Relaxed structures: Fddd TiGe2(010) on Pm-3m SrMg(111)

4 cells of TiGe2(010) on 3 of SrMg(111), with [10-1] along [1-21]; the film is strained by +2.1% and +1.4% in the plane and −0.4% along its normal. The learned potential PET-MAD placed the film on the substrate, for up to three pairs of terminations. DFT then relaxed up to 6 Å on each side of the interface, with the rest of the substrate held and the rest of the film rigid, and the same atoms of each slab alone.

The interface (48 Ge, 15 Mg, 15 Sr and 24 Ti atoms), relaxed in r2SCAN+rVV10:
102
Lattice="0 10.2366 0 -8.8652 -5.1183 0 0 0 38.4" pbc="T T F"
Sr -8.864 1.704 7.468
Sr -2.954 1.704 7.468
Sr -5.909 6.822 7.468
Mg -5.905 -0.002 8.836
Mg -8.86 5.117 8.836
Mg -2.95 5.117 8.836
Sr -8.862 -1.71 9.865
Sr -5.907 3.409 9.865
Sr -2.951 8.527 9.865
Mg -8.86 1.704 11.013
Mg -2.95 1.704 11.013
Mg -5.905 6.823 11.013
Sr -5.91 -0.002 12.316
Sr -2.955 5.116 12.316
Sr 0 10.234 12.316
Mg -0.017 3.509 13.213
Mg -3.08 -1.745 13.257
Mg -5.827 3.374 13.876
Sr -2.713 1.636 14.526
Sr -0.22 6.867 14.554
Sr -6.057 -3.255 14.712
Mg -3.302 4.997 16.027
Mg -5.872 0.619 16.05
Sr -3.137 -1.608 16.742
Sr -0.013 3.71 16.668
Sr -7.106 3.937 17.289
Mg -3.771 2.419 17.697
Mg -1.199 0.943 18.098
Mg -1.413 6.193 18.352
Mg -6.015 -1.37 18.477
Ge -5.923 1.339 19.029
Ge -5.954 6.179 19.087
Ge -1.544 3.541 19.29
Ge -1.4 8.776 19.283
Ti -3.683 -0.149 19.945
Ti -3.742 4.908 19.87
Ti -8.141 -2.77 20.003
Ti -8.153 2.349 20.082
Ge -3.748 7.502 20.144
Ge -8.151 -0.218 20.294
Ge -8.116 4.937 20.376
Ge -3.74 2.375 20.528
Ge -5.938 3.677 21.127
Ge -1.485 1.081 21.194
Ge -1.553 6.187 21.205
Ge -5.903 -1.462 21.264
Ti -5.949 1.095 21.898
Ti -5.929 6.223 21.932
Ti -1.498 3.637 22.001
Ti -1.499 8.757 21.985
Ge -3.726 4.949 22.631
Ge -8.138 -2.742 22.682
Ge -3.72 -0.199 22.664
Ge -8.142 2.366 22.712
Ge -8.15 -0.195 23.401
Ge -3.724 2.375 23.405
Ge -8.141 4.937 23.404
Ge -3.721 7.489 23.411
Ti -5.93 -1.468 24.027
Ti -1.502 1.085 24.004
Ti -5.938 3.653 24.005
Ti -1.504 6.205 24.003
Ge -5.932 1.089 24.78
Ge -1.499 3.648 24.78
Ge -5.932 6.207 24.78
Ge -1.499 8.766 24.78
Ge -8.148 -2.75 25.527
Ge -3.715 -0.191 25.527
Ge -8.148 2.368 25.527
Ge -3.715 4.927 25.527
Ti -8.151 -0.189 26.264
Ti -3.718 2.37 26.264
Ti -8.151 4.929 26.264
Ti -3.718 7.489 26.264
Ge -5.933 -1.466 26.974
Ge -1.5 1.093 26.974
Ge -5.933 3.652 26.974
Ge -1.5 6.211 26.974
Ge -5.933 1.095 27.586
Ge -1.501 3.654 27.586
Ge -5.933 6.213 27.586
Ge -1.501 8.773 27.586
Ti -8.151 -2.745 28.265
Ti -3.719 -0.186 28.265
Ti -8.151 2.373 28.265
Ti -3.719 4.933 28.265
Ge -8.15 -0.187 29.226
Ge -3.717 2.372 29.226
Ge -8.15 4.931 29.226
Ge -3.717 7.49 29.226
Ge -5.936 -1.473 29.829
Ge -1.503 1.086 29.829
Ge -5.936 3.645 29.829
Ge -1.503 6.204 29.829
Ti -5.924 1.084 30.289
Ti -1.492 3.643 30.289
Ti -5.924 6.202 30.289
Ti -1.492 8.762 30.289
Ge -8.147 -2.772 30.98
Ge -3.714 -0.213 30.98
Ge -8.147 2.346 30.98
Ge -3.714 4.905 30.98

The strained slab of Fddd TiGe2(010) alone (48 Ge and 24 Ti atoms), relaxed in r2SCAN+rVV10:
72
Lattice="0 10.2366 0 -8.8652 -5.1183 0 0 0 25.6" pbc="T T F"
Ge -5.959 0.901 6.903
Ge -1.526 3.459 6.903
Ge -5.959 6.018 6.903
Ge -1.526 8.577 6.903
Ti -8.116 -2.789 7.617
Ti -3.684 -0.23 7.617
Ti -8.116 2.329 7.617
Ti -3.684 4.888 7.617
Ge -8.24 -0.225 8.039
Ge -3.808 2.334 8.04
Ge -8.241 4.893 8.04
Ge -3.808 7.452 8.04
Ge -5.968 -1.432 8.709
Ge -1.536 1.127 8.709
Ge -5.969 3.686 8.709
Ge -1.536 6.245 8.709
Ti -5.933 1.107 9.653
Ti -1.501 3.666 9.653
Ti -5.933 6.225 9.653
Ti -1.501 8.785 9.653
Ge -8.159 -2.75 10.333
Ge -3.727 -0.192 10.333
Ge -8.159 2.368 10.333
Ge -3.727 4.927 10.333
Ge -8.164 -0.18 10.983
Ge -3.731 2.379 10.982
Ge -8.164 4.938 10.982
Ge -3.731 7.497 10.983
Ti -5.948 -1.454 11.622
Ti -1.516 1.106 11.621
Ti -5.948 3.665 11.621
Ti -1.516 6.224 11.621
Ge -5.946 1.102 12.43
Ge -1.513 3.661 12.43
Ge -5.946 6.22 12.43
Ge -1.513 8.779 12.43
Ge -8.162 -2.737 13.177
Ge -3.729 -0.178 13.177
Ge -8.162 2.381 13.177
Ge -3.729 4.94 13.177
Ti -8.165 -0.176 13.914
Ti -3.732 2.383 13.914
Ti -8.165 4.942 13.914
Ti -3.732 7.502 13.914
Ge -5.947 -1.453 14.624
Ge -1.514 1.106 14.624
Ge -5.947 3.665 14.624
Ge -1.514 6.224 14.624
Ge -5.947 1.108 15.236
Ge -1.514 3.667 15.236
Ge -5.947 6.226 15.236
Ge -1.514 8.786 15.236
Ti -8.165 -2.732 15.915
Ti -3.732 -0.173 15.915
Ti -8.165 2.386 15.915
Ti -3.732 4.946 15.915
Ge -8.164 -0.174 16.877
Ge -3.731 2.385 16.877
Ge -8.164 4.944 16.877
Ge -3.731 7.503 16.877
Ge -5.949 -1.46 17.479
Ge -1.517 1.099 17.479
Ge -5.949 3.658 17.479
Ge -1.517 6.217 17.479
Ti -5.938 1.097 17.939
Ti -1.505 3.656 17.939
Ti -5.938 6.216 17.939
Ti -1.505 8.775 17.939
Ge -8.161 -2.759 18.63
Ge -3.728 -0.2 18.63
Ge -8.161 2.359 18.63
Ge -3.728 4.918 18.63

The interface (48 Ge, 15 Mg, 15 Sr and 24 Ti atoms), relaxed in r2SCAN+rVV10:
102
Lattice="0 10.2366 0 -8.8652 -5.1183 0 0 0 38.4" pbc="T T F"
Mg -5.903 -0.001 7.528
Mg -8.858 5.118 7.528
Mg -2.948 5.118 7.528
Sr -8.858 -1.709 8.363
Sr -5.903 3.409 8.363
Sr -2.948 8.528 8.363
Mg -8.858 1.701 9.379
Mg -2.948 1.701 9.379
Mg -5.903 6.819 9.379
Sr -5.908 -0.001 10.818
Sr -8.863 5.117 10.818
Sr -2.953 5.117 10.818
Mg -8.86 -1.705 11.962
Mg -5.905 3.413 11.962
Mg -2.95 8.531 11.962
Sr -5.955 6.795 12.701
Sr -2.891 1.735 13.238
Sr -0.004 6.83 13.171
Mg -5.497 -0.402 14.32
Mg -3.25 5.198 14.3
Mg -8.657 -4.885 14.441
Sr -0.04 3.741 15.648
Sr -6.069 3.063 15.66
Mg -5.826 6.73 15.831
Sr -2.454 8.402 16.254
Mg -2.876 1.56 16.788
Sr -5.666 -0.308 17.725
Sr -3.406 4.824 17.71
Mg -8.646 1.604 17.878
Sr -8.578 -4.445 18.038
Ge -5.673 6.891 18.43
Ge -4.527 2.15 19.046
Ge -0.299 4.237 19.017
Ge -3.603 7.998 19.534
Ge -0.969 8.519 19.518
Ti -2.649 0.449 19.93
Ti -6.776 3.079 19.961
Ti -7.055 -1.989 20.114
Ti -2.157 5.806 20.183
Ge -2.421 3.115 20.348
Ge -6.983 0.574 20.441
Ge -6.754 5.631 20.515
Ge -0.313 1.789 21.088
Ge -4.782 -0.745 21.218
Ge -4.556 4.41 21.153
Ge -0.127 6.99 21.328
Ti -4.676 1.816 21.848
Ti -0.23 4.4 21.893
Ti -4.713 6.924 21.925
Ti -0.179 9.544 21.949
Ge -2.47 0.51 22.607
Ge -6.907 -1.998 22.749
Ge -6.822 3.127 22.665
Ge -2.45 5.698 22.743
Ge -6.874 0.567 23.408
Ge -2.461 3.085 23.391
Ge -6.881 5.666 23.381
Ge -2.439 8.251 23.366
Ti -4.665 -0.744 24.006
Ti -0.253 1.818 23.966
Ti -4.642 4.402 24.018
Ti -0.229 6.98 24.041
Ge -4.661 1.835 24.781
Ge -0.229 4.394 24.781
Ge -4.661 6.953 24.781
Ge -0.229 9.512 24.781
Ge -6.877 -2.004 25.528
Ge -2.445 0.555 25.528
Ge -6.877 3.114 25.528
Ge -2.445 5.673 25.528
Ti -6.88 0.557 26.264
Ti -2.448 3.116 26.264
Ti -6.88 5.676 26.264
Ti -2.448 8.235 26.264
Ge -4.663 -0.72 26.975
Ge -0.23 1.839 26.975
Ge -4.663 4.398 26.975
Ge -0.23 6.957 26.975
Ge -4.663 1.841 27.587
Ge -0.23 4.4 27.587
Ge -4.663 6.959 27.587
Ge -0.23 9.518 27.587
Ti -6.881 -1.999 28.265
Ti -2.448 0.56 28.265
Ti -6.881 3.119 28.265
Ti -2.448 5.679 28.265
Ge -6.88 0.559 29.227
Ge -2.447 3.118 29.227
Ge -6.88 5.677 29.227
Ge -2.447 8.236 29.227
Ge -4.665 -0.727 29.829
Ge -0.233 1.832 29.829
Ge -4.665 4.391 29.829
Ge -0.233 6.95 29.829
Ti -4.654 1.83 30.29
Ti -0.221 4.389 30.29
Ti -4.654 6.948 30.29
Ti -0.221 9.508 30.29
Ge -6.876 -2.026 30.981
Ge -2.444 0.533 30.981
Ge -6.876 3.092 30.981
Ge -2.444 5.651 30.981
